Relaxed structures from a DFT study of Ag at the Σ7 (21-30)[0001] symmetric tilt grain boundary in hcp Ru

They can include metastable forms and reference structures, such as a clean host or a free molecule. Learned potentials proposed many of the starting structures, and made any amorphous part.

A bicrystal and its third vector (AgRu107), relaxed in r2SCAN:
108
Lattice="4.2623 7.1544 -0.0082 -4.2623 7.1544 -0.0082 0 -0.0279 24.5327" pbc="T T T"
Ru 1.066 2.716 0.561
Ru -1.065 4.313 0.602
Ru 1.066 9.87 0.561
Ru -1.065 11.468 0.585
Ru -3.197 7.283 0.97
Ru 1.067 7.283 0.979
Ru -1.065 8.841 1.765
Ru 3.197 8.841 1.773
Ru 1.066 4.816 2.069
Ru 1.066 11.97 2.069
Ru -1.065 6.303 2.342
Ru 3.197 6.302 2.337
Ru 1.066 2.237 3.13
Ru 1.066 9.391 3.13
Ru -1.065 3.786 3.309
Ru -1.066 10.94 3.293
Ru -3.196 6.847 3.841
Ru 1.067 6.847 3.833
Ru -1.065 8.362 4.277
Ru 3.198 8.36 4.284
Ru 1.067 4.293 4.774
Ru 1.066 11.448 4.774
Ru -1.065 5.838 5.043
Ru 3.198 5.837 5.037
Ru -3.197 8.879 5.725
Ru 1.067 8.879 5.733
Ru -1.065 3.261 5.986
Ru -1.065 10.414 5.977
Ru -3.196 6.343 6.529
Ru 1.065 6.343 6.521
Ru -1.065 7.871 6.915
Ru 3.197 7.87 6.919
Ru 1.067 3.786 7.443
Ru 1.065 10.94 7.443
Ru -1.065 5.32 7.685
Ru -1.065 12.473 7.672
Ru -3.193 8.394 8.389
Ru 1.062 8.395 8.397
Ru -1.065 2.772 8.683
Ru -1.065 9.931 8.672
Ru -3.199 5.831 9.124
Ru 1.069 5.831 9.116
Ru -1.065 7.347 9.532
Ru 3.197 7.348 9.533
Ru 1.079 3.272 10.147
Ru 1.053 10.426 10.147
Ru -1.066 4.809 10.283
Ru -1.066 11.99 10.303
Ru -3.166 7.842 11.126
Ru 1.036 7.842 11.133
Ru -1.065 2.257 11.33
Ru -1.066 9.336 11.438
Ru -3.174 5.485 11.666
Ru 1.042 5.486 11.658
Ru -1.065 4.406 12.84
Ru -1.065 11.542 12.838
Ru 1.039 2.787 12.859
Ag 3.197 7.104 12.94
Ru 1.093 9.941 12.859
Ru -1.066 6.971 13.28
Ru -3.167 5.432 14.066
Ru 1.038 5.432 14.058
Ru -1.065 9.455 14.328
Ru -1.065 2.321 14.416
Ru -3.171 7.937 14.639
Ru 1.039 7.936 14.648
Ru -1.065 4.853 15.426
Ru -1.065 12.031 15.408
Ru 1.071 3.328 15.596
Ru 1.06 10.483 15.596
Ru -1.065 7.417 16.119
Ru 3.197 7.397 16.191
Ru -3.188 5.895 16.585
Ru 1.058 5.895 16.578
Ru -1.065 9.982 17.044
Ru -1.065 2.811 17.069
Ru -3.188 8.43 17.317
Ru 1.059 8.43 17.325
Ru -1.065 5.384 18.043
Ru 3.197 5.381 18.036
Ru 1.064 3.844 18.282
Ru 1.068 10.999 18.282
Ru -1.066 7.917 18.801
Ru 3.197 7.918 18.796
Ru -3.193 6.392 19.228
Ru 1.063 6.392 19.22
Ru -1.066 10.468 19.731
Ru -1.065 3.317 19.752
Ru 1.065 1.784 19.965
Ru 1.067 8.939 19.964
Ru -1.065 5.863 20.7
Ru 3.197 5.862 20.692
Ru 1.067 4.333 20.968
Ru 1.065 11.488 20.968
Ru -1.065 8.424 21.389
Ru 3.197 8.419 21.4
Ru -3.196 6.906 21.859
Ru 1.066 6.906 21.852
Ru -1.065 11.005 22.44
Ru -1.065 3.85 22.457
Ru 1.066 2.277 22.564
Ru 1.066 9.432 22.564
Ru -1.065 6.391 23.49
Ru 3.197 6.394 23.475
Ru 1.066 4.93 23.724
Ru 1.066 12.085 23.724
Ru -1.065 8.759 23.917
Ru 3.197 8.76 23.926

A bicrystal and its third vector (Ru108), relaxed in r2SCAN:
108
Lattice="4.2623 7.1544 0 -4.2623 7.1544 0 0 0 24.4764" pbc="T T T"
Ru 1.066 2.71 0.56
Ru -1.066 4.308 0.594
Ru 1.066 9.864 0.56
Ru -1.066 11.462 0.594
Ru -3.197 7.281 0.979
Ru 1.066 7.281 0.979
Ru -1.066 8.837 1.774
Ru 3.197 8.837 1.774
Ru 1.066 4.812 2.067
Ru 1.066 11.967 2.067
Ru -1.066 6.298 2.334
Ru 3.197 6.298 2.334
Ru 1.066 2.234 3.131
Ru 1.066 9.388 3.131
Ru -1.066 3.782 3.299
Ru -1.066 10.937 3.299
Ru -3.197 6.843 3.83
Ru 1.066 6.843 3.83
Ru -1.066 8.359 4.286
Ru 3.197 8.359 4.286
Ru 1.066 4.289 4.775
Ru 1.066 11.443 4.775
Ru -1.066 5.835 5.032
Ru 3.197 5.835 5.032
Ru -3.197 8.874 5.739
Ru 1.066 8.874 5.739
Ru -1.066 3.255 5.989
Ru -1.066 10.41 5.989
Ru -3.197 6.342 6.513
Ru 1.066 6.342 6.513
Ru -1.066 7.866 6.925
Ru 3.197 7.866 6.925
Ru 1.066 3.787 7.442
Ru 1.066 10.942 7.442
Ru -1.066 5.318 7.668
Ru -1.066 12.472 7.668
Ru -3.197 8.395 8.398
Ru 1.066 8.395 8.398
Ru -1.066 2.772 8.673
Ru -1.066 9.926 8.673
Ru -3.197 5.835 9.103
Ru 1.066 5.835 9.103
Ru -1.066 7.353 9.557
Ru 3.197 7.353 9.557
Ru 1.066 3.255 10.157
Ru 1.066 10.409 10.157
Ru -1.066 4.827 10.269
Ru -1.066 11.981 10.269
Ru -3.197 7.865 11.185
Ru 1.066 7.865 11.185
Ru -1.066 2.171 11.431
Ru -1.066 9.326 11.431
Ru -3.197 5.499 11.631
Ru 1.066 5.499 11.631
Ru 1.066 2.847 12.833
Ru -1.066 4.445 12.799
Ru 1.066 10.001 12.833
Ru -1.066 11.599 12.799
Ru -1.066 7.028 13.217
Ru 3.197 7.028 13.217
Ru -3.197 5.472 14.013
Ru 1.066 5.472 14.013
Ru -1.066 2.342 14.305
Ru -1.066 9.496 14.305
Ru -3.197 8.011 14.572
Ru 1.066 8.011 14.572
Ru -1.066 4.921 15.369
Ru -1.066 12.075 15.369
Ru 1.066 3.372 15.537
Ru 1.066 10.527 15.537
Ru -1.066 7.465 16.068
Ru 3.197 7.465 16.068
Ru -3.197 5.949 16.524
Ru 1.066 5.949 16.524
Ru -1.066 2.866 17.013
Ru -1.066 10.02 17.013
Ru -3.197 8.474 17.27
Ru 1.066 8.474 17.27
Ru -1.066 5.434 17.977
Ru 3.197 5.434 17.977
Ru 1.066 3.899 18.227
Ru 1.066 11.053 18.227
Ru -1.066 7.967 18.752
Ru 3.197 7.967 18.752
Ru -3.197 6.443 19.164
Ru 1.066 6.443 19.164
Ru -1.066 3.367 19.68
Ru -1.066 10.522 19.68
Ru 1.066 1.836 19.906
Ru 1.066 8.991 19.906
Ru -1.066 5.914 20.636
Ru 3.197 5.914 20.636
Ru 1.066 4.383 20.911
Ru 1.066 11.537 20.911
Ru -1.066 8.474 21.341
Ru 3.197 8.474 21.341
Ru -3.197 6.956 21.795
Ru 1.066 6.956 21.795
Ru -1.066 3.9 22.395
Ru -1.066 11.054 22.395
Ru 1.066 2.328 22.507
Ru 1.066 9.482 22.507
Ru -1.066 6.444 23.423
Ru 3.197 6.444 23.423
Ru 1.066 4.983 23.669
Ru 1.066 12.137 23.669
Ru -1.066 8.81 23.87
Ru 3.197 8.81 23.87

A bicrystal and its third vector (Ru54), relaxed in r2SCAN:
{"group": "Pmn2_1", "cell": {"a": 4.262, "b": 7.154, "c": 24.483}, "sites": [["Ru", "2a", 0, 0.0177, 0.0404], ["Ru", "2a", 0, 0.0991, 0.457], ["Ru", "2a", 0, 0.12, 0.5953], ["Ru", "2a", 0, 0.173, 0.3432], ["Ru", "2a", 0, 0.1848, 0.7055], ["Ru", "2a", 0, 0.2401, 0.2345], ["Ru", "2a", 0, 0.2568, 0.8133], ["Ru", "2a", 0, 0.3116, 0.1278], ["Ru", "2a", 0, 0.3256, 0.9195], ["Ru", "2a", 0, 0.3785, 0.0229], ["Ru", "2a", 0, 0.3984, 0.5242], ["Ru", "2a", 0, 0.4546, 0.4149], ["Ru", "2a", 0, 0.4716, 0.6348], ["Ru", "2a", 0, 0.5288, 0.3041], ["Ru", "2a", 0, 0.5451, 0.7446], ["Ru", "2a", 0, 0.599, 0.195], ["Ru", "2a", 0, 0.613, 0.8543], ["Ru", "2a", 0, 0.672, 0.0845], ["Ru", "2a", 0, 0.6965, 0.967], ["Ru", "2a", 0, 0.765, 0.5725], ["Ru", "2a", 0, 0.7684, 0.4751], ["Ru", "2a", 0, 0.815, 0.3719], ["Ru", "2a", 0, 0.8316, 0.6751], ["Ru", "2a", 0, 0.8862, 0.2661], ["Ru", "2a", 0, 0.901, 0.7829], ["Ru", "2a", 0, 0.9563, 0.1564], ["Ru", "2a", 0, 0.9726, 0.8904]]}
